Relaxed structures: I4/mmm SrO2(001) on Fd-3m C(100)

1 cell of SrO2(001) on 2 of C(100), with [010] along [001]; the film is strained by +0.8% and +0.8% in the plane and −0.1% along its normal. The learned potential PET-MAD placed the film on the substrate, for up to three pairs of terminations. DFT then relaxed up to 6 Å on each side of the interface, with the rest of the substrate held and the rest of the film rigid, and the same atoms of each slab alone.

The interface (32 C, 4 H, 12 O and 6 Sr atoms), relaxed in r2SCAN+rVV10:
54
Lattice="2.5165 2.5165 0 -2.5165 2.5165 0 0 0 48" pbc="T T F"
H -0.246 1.26 6.677
H -0.246 3.776 6.677
H 1.155 1.256 7.442
H 1.155 3.772 7.442
C 0.148 1.259 7.694
C 0.149 3.776 7.694
C -0.005 2.517 8.529
C 2.511 2.517 8.529
C -1.26 2.517 9.428
C 1.256 2.517 9.428
C -1.258 1.258 10.311
C -1.258 3.774 10.311
C 0 1.258 11.199
C 0 3.774 11.199
C 0 0 12.085
C 0 2.516 12.085
C -1.258 2.517 12.974
C 1.258 2.517 12.974
C -1.258 1.258 13.864
C 1.258 1.258 13.864
C 0 1.258 14.754
C 0 3.775 14.754
C 0 0 15.643
C 0 2.516 15.643
C -1.258 2.517 16.533
C 1.258 2.517 16.533
C -1.254 3.775 17.424
C 1.254 3.775 17.421
C -0.008 1.258 18.3
C 0.006 3.775 18.326
C 0.005 0.044 19.204
C 0.004 2.473 19.203
C -1.276 2.539 20.118
C 1.24 2.494 20.117
C -0.858 3.776 20.799
C 0.964 3.781 21.026
O -1.008 1.254 22.186
Sr 0.189 2.459 24.089
O -2.337 2.45 24.691
O 0.164 2.444 26.572
Sr -2.339 2.448 27.148
O 0.198 2.454 28.027
O -2.319 2.454 29.844
Sr 0.198 2.455 30.593
O -2.318 2.454 31.342
O 0.198 2.454 33.159
Sr -2.318 2.455 33.909
O 0.198 2.454 34.658
O -2.319 2.454 36.475
Sr 0.19 2.456 37.215
O -2.331 2.458 37.965
O 0.194 2.452 39.792
Sr -2.324 2.45 40.504
O 0.192 2.446 41.3

The strained slab of I4/mmm SrO2(001) alone (12 O and 6 Sr atoms), relaxed in r2SCAN+rVV10:
18
Lattice="2.5165 2.5165 0 -2.5165 2.5165 0 0 0 32" pbc="T T F"
O -2.322 2.45 6.968
Sr 0.195 2.45 7.768
O -2.323 2.451 8.47
O 0.19 2.456 10.292
Sr -2.322 2.453 11.029
O 0.199 2.45 11.776
O -2.317 2.45 13.594
Sr 0.199 2.451 14.343
O -2.317 2.45 15.092
O 0.199 2.45 16.909
Sr -2.317 2.451 17.659
O 0.199 2.45 18.408
O -2.317 2.45 20.225
Sr 0.191 2.452 20.965
O -2.329 2.454 21.715
O 0.196 2.448 23.542
Sr -2.323 2.446 24.253
O 0.193 2.442 25.049
